Relaxed structures: Ti3Se5

In Ti3Se5, one Se atom in 20 (site 3 of 5) was replaced by P or I. All runs used one cell of 32 atoms, in which the atoms and the lattice relaxed.

Ti3Se5 (P-1), relaxed in r2SCAN:
{"group": "P-1", "cell": {"a": 6.238, "b": 7.043, "c": 8.664, "alpha": 106.57, "beta": 110.91, "gamma": 90.25}, "sites": [["Se", "2i", 0.0197, 0.9406, 0.6971], ["Se", "2i", 0.1868, 0.4448, 0.7023], ["Se", "2i", 0.2208, 0.3515, 0.1078], ["Se", "2i", 0.3848, 0.8522, 0.0959], ["Se", "2i", 0.412, 0.7499, 0.499], ["Ti", "1a", 0, 0, 0], ["Ti", "1e", 0.5, 0.5, 0], ["Ti", "2i", 0.0932, 0.7097, 0.2007], ["Ti", "2i", 0.3151, 0.1038, 0.6]]}

Ti3Se5 (P-1), relaxed in PBEsol:
{"group": "P-1", "cell": {"a": 6.1, "b": 6.932, "c": 8.511, "alpha": 107.02, "beta": 110.82, "gamma": 90.22}, "sites": [["Se", "2i", 0.0222, 0.934, 0.6973], ["Se", "2i", 0.1836, 0.451, 0.6989], ["Se", "2i", 0.2243, 0.3509, 0.1126], ["Se", "2i", 0.3878, 0.8562, 0.0941], ["Se", "2i", 0.4144, 0.7449, 0.5029], ["Ti", "1a", 0, 0, 0], ["Ti", "1e", 0.5, 0.5, 0], ["Ti", "2i", 0.0952, 0.7096, 0.2017], ["Ti", "2i", 0.3121, 0.1031, 0.5993]]}

Ti3Se5 (P-1), relaxed in HSE06:
{"group": "P-1", "cell": {"a": 6.197, "b": 7.024, "c": 8.632, "alpha": 106.95, "beta": 110.81, "gamma": 90.33}, "sites": [["Se", "2i", 0.0198, 0.9376, 0.6959], ["Se", "2i", 0.1862, 0.4429, 0.7033], ["Se", "2i", 0.2222, 0.3537, 0.1095], ["Se", "2i", 0.3867, 0.8538, 0.0946], ["Se", "2i", 0.4103, 0.75, 0.4966], ["Ti", "1a", 0, 0, 0], ["Ti", "1e", 0.5, 0.5, 0], ["Ti", "2i", 0.091, 0.7148, 0.1967], ["Ti", "2i", 0.3163, 0.1036, 0.6007]]}

P substituting for Se (site 3 of 5) in Ti3Se5 (P-1), 1 in 20, relaxed in r2SCAN:
32
Lattice="-3.1507 2.4769 -7.7176 6.1912 7.0032 -0.0121 6.2634 -7.0211 0.0155" pbc="T T T"
Ti 3.148 -4.459 -7.681
Ti 6.099 -1.073 -7.682
Ti 6.152 5.975 -7.716
Se -1.046 1.204 -6.956
Se 5.186 1.203 -6.962
P 4.114 -2.329 -6.95
Se 4.099 4.662 -6.88
Ti 3.1 -0.164 -6.225
Ti 2.986 6.934 -6.18
Se 1.014 -1.406 -5.429
Se 7.218 -1.412 -5.409
Se 2.04 2.103 -5.383
Se 8.252 2.133 -5.368
Ti 6.125 0.737 -4.615
Ti -0.087 0.757 -4.62
Se 4.119 -0.547 -3.876
Se 4.082 6.498 -3.879
Se 5.236 -4.021 -3.844
Se 5.194 2.984 -3.843
Ti 3.2 1.692 -3.108
Ti 9.444 1.719 -3.087
Se 1.054 0.333 -2.337
Se 7.282 0.33 -2.329
Se 2.09 3.861 -2.312
Se 8.289 3.851 -2.295
Ti 6.33 -4.449 -1.49
Ti 6.238 2.542 -1.531
Se 5.185 -2.194 -0.837
Se 5.155 4.814 -0.805
Se 4.105 1.259 -0.743
Se 10.354 1.27 -0.75
Ti 6.219 -0.006 -0.006

P substituting for Se (site 3 of 5) in Ti3Se5 (P-1), 1 in 20, relaxed in PBEsol:
32
Lattice="-3.0765 2.4684 -7.5753 6.05 6.8931 -0.0413 6.1188 -6.9092 0.0423" pbc="T T T"
Ti 6.015 5.912 -7.588
Ti 3.073 -4.374 -7.507
Ti 5.992 -1.011 -7.536
P 4.033 -2.28 -6.77
Se -0.995 1.249 -6.834
Se 5.096 1.254 -6.848
Se 4.01 4.604 -6.729
Ti 3.036 -0.114 -6.089
Ti 2.931 6.856 -6.072
Se 1.008 -1.412 -5.293
Se 7.061 -1.42 -5.274
Se 1.979 2.14 -5.289
Se 8.05 2.178 -5.272
Ti -0.075 0.76 -4.527
Ti 6 0.751 -4.532
Se 5.112 -3.903 -3.779
Se 4.03 -0.572 -3.775
Se 5.071 2.998 -3.81
Se 3.989 6.36 -3.797
Ti 3.112 1.671 -3.057
Ti 9.199 1.697 -3.034
Se 1.045 0.284 -2.288
Se 7.128 0.287 -2.287
Se 2.03 3.857 -2.311
Se 8.089 3.855 -2.291
Ti 6.175 -4.379 -1.459
Ti 6.088 2.51 -1.525
Se 5.06 -2.144 -0.852
Se 5.025 4.76 -0.85
Se 3.985 1.211 -0.716
Se 10.094 1.221 -0.725
Ti 6.077 -0.01 -0.007

P substituting for Se (site 3 of 5) in Ti3Se5 (P-1), 1 in 20, relaxed in HSE06:
32
Lattice="-3.137 2.494 -7.6924 6.1492 6.9733 -0.0309 6.2319 -7.0009 0.0392" pbc="T T T"
Ti 6.102 5.973 -7.7
Ti 3.127 -4.429 -7.633
Ti 6.029 -1.055 -7.642
P 4.079 -2.289 -6.895
Se -1.025 1.234 -6.937
Se 5.165 1.229 -6.939
Se 4.071 4.674 -6.844
Ti 3.066 -0.106 -6.228
Ti 2.954 6.975 -6.203
Se 1.009 -1.377 -5.412
Se 7.174 -1.377 -5.389
Se 2.02 2.124 -5.353
Se 8.195 2.152 -5.333
Ti 6.083 0.744 -4.598
Ti -0.084 0.77 -4.608
Se 4.09 -0.533 -3.876
Se 4.051 6.49 -3.901
Se 5.217 -3.996 -3.8
Se 5.168 2.977 -3.813
Ti 3.199 1.689 -3.091
Ti 9.409 1.716 -3.066
Se 1.055 0.324 -2.338
Se 7.249 0.312 -2.326
Se 2.073 3.84 -2.308
Se 8.233 3.82 -2.286
Ti 6.206 2.475 -1.496
Ti 6.296 -4.475 -1.443
Se 5.151 -2.194 -0.839
Se 5.118 4.782 -0.824
Se 4.06 1.238 -0.734
Se 10.277 1.245 -0.738
Ti 6.186 0.002 -0.007

I substituting for Se (site 3 of 5) in Ti3Se5 (P-1), 1 in 20, relaxed in r2SCAN:
32
Lattice="-3.1486 2.4888 -7.7056 6.2731 7.1768 0.0002 6.269 -7.1283 -0.0133" pbc="T T T"
Ti 3.127 2.497 -7.692
Se -1.043 1.183 -7.003
Se 5.213 1.167 -6.968
Se 4.191 4.754 -6.9
I 4.218 -2.443 -6.726
Ti 3.12 7.09 -6.183
Ti 2.997 0.106 -6.036
Se 1.013 -1.359 -5.399
Se 7.339 -1.362 -5.424
Se 8.309 2.165 -5.418
Se 2.021 2.263 -5.355
Ti -0.181 0.751 -4.643
Ti 6.185 0.794 -4.63
Se 5.185 -4.126 -3.877
Se 5.255 3.04 -3.868
Se 4.138 6.629 -3.87
Se 4.15 -0.446 -3.825
Ti 9.408 1.742 -3.097
Ti 3.247 1.801 -3.063
Se 1.055 0.376 -2.351
Se 7.352 0.343 -2.333
Se 8.376 3.933 -2.321
Se 2.063 3.879 -2.225
Ti 6.199 -4.587 -1.696
Ti 6.352 2.572 -1.575
Se 5.276 4.919 -0.92
Se 5.244 -2.253 -0.785
Se 4.2 1.334 -0.742
Se 10.427 1.34 -0.747
Ti 3.376 3.642 -0.045
Ti 9.406 3.603 -0.016
Ti 6.23 7.065 -0.047

I substituting for Se (site 3 of 5) in Ti3Se5 (P-1), 1 in 20, relaxed in PBEsol:
32
Lattice="-3.0831 2.4757 -7.5702 6.1327 7.0502 -0.0245 6.1341 -7.0071 0.0158" pbc="T T T"
Ti 3.057 2.481 -7.556
Se -1.001 1.23 -6.894
Se 5.117 1.191 -6.849
Se 4.099 4.673 -6.747
I 4.127 -2.368 -6.569
Ti 3.064 6.982 -6.091
Ti 2.925 0.104 -5.904
Se 0.989 -1.375 -5.263
Se 7.191 -1.372 -5.286
Se 8.116 2.187 -5.327
Se 1.953 2.283 -5.261
Ti -0.153 0.773 -4.559
Ti 6.062 0.798 -4.531
Se 5.074 -3.989 -3.808
Se 5.135 3.042 -3.832
Se 4.05 6.488 -3.798
Se 4.059 -0.474 -3.716
Ti 9.201 1.724 -3.056
Ti 3.153 1.779 -3.015
Se 1.052 0.332 -2.311
Se 7.206 0.295 -2.283
Se 8.179 3.92 -2.313
Se 2.009 3.877 -2.223
Ti 6.061 -4.505 -1.631
Ti 6.199 2.529 -1.557
Se 5.161 4.848 -0.953
Se 5.123 -2.198 -0.791
Se 4.082 1.27 -0.722
Se 10.161 1.282 -0.721
Ti 6.088 6.969 -0.088
Ti 9.189 3.54 -0.027
Ti 3.292 3.566 -0.048

I substituting for Se (site 3 of 5) in Ti3Se5 (P-1), 1 in 20, relaxed in HSE06:
32
Lattice="-3.1082 2.5181 -7.6857 6.2247 7.1807 -0.039 6.2067 -7.1199 0.0091" pbc="T T T"
Ti 3.106 2.469 -7.64
Se -1.017 1.233 -6.991
Se 5.211 1.194 -6.958
Se 4.165 4.792 -6.892
I 4.198 -2.388 -6.703
Ti 3.099 7.157 -6.234
Ti 3.023 0.176 -6.045
Se 1.021 -1.301 -5.394
Se 7.296 -1.321 -5.413
Se 8.241 2.24 -5.433
Se 2.028 2.304 -5.329
Ti -0.219 0.758 -4.637
Ti 6.225 0.847 -4.6
Se 5.122 -4.123 -3.854
Se 5.228 3.068 -3.859
Se 4.094 6.654 -3.909
Se 4.146 -0.406 -3.827
Ti 3.267 1.803 -3.085
Ti 9.254 1.76 -3.107
Se 1.034 0.378 -2.369
Se 7.281 0.348 -2.314
Se 8.296 3.955 -2.327
Se 2.042 3.836 -2.205
Ti 6.1 -4.62 -1.686
Ti 6.29 2.597 -1.546
Se 5.231 4.941 -0.959
Se 5.193 -2.272 -0.782
Se 4.165 1.312 -0.754
Se 10.307 1.35 -0.762
Ti 3.394 3.617 -0.074
Ti 6.183 7.082 -0.09
Ti 9.294 3.608 -0.034
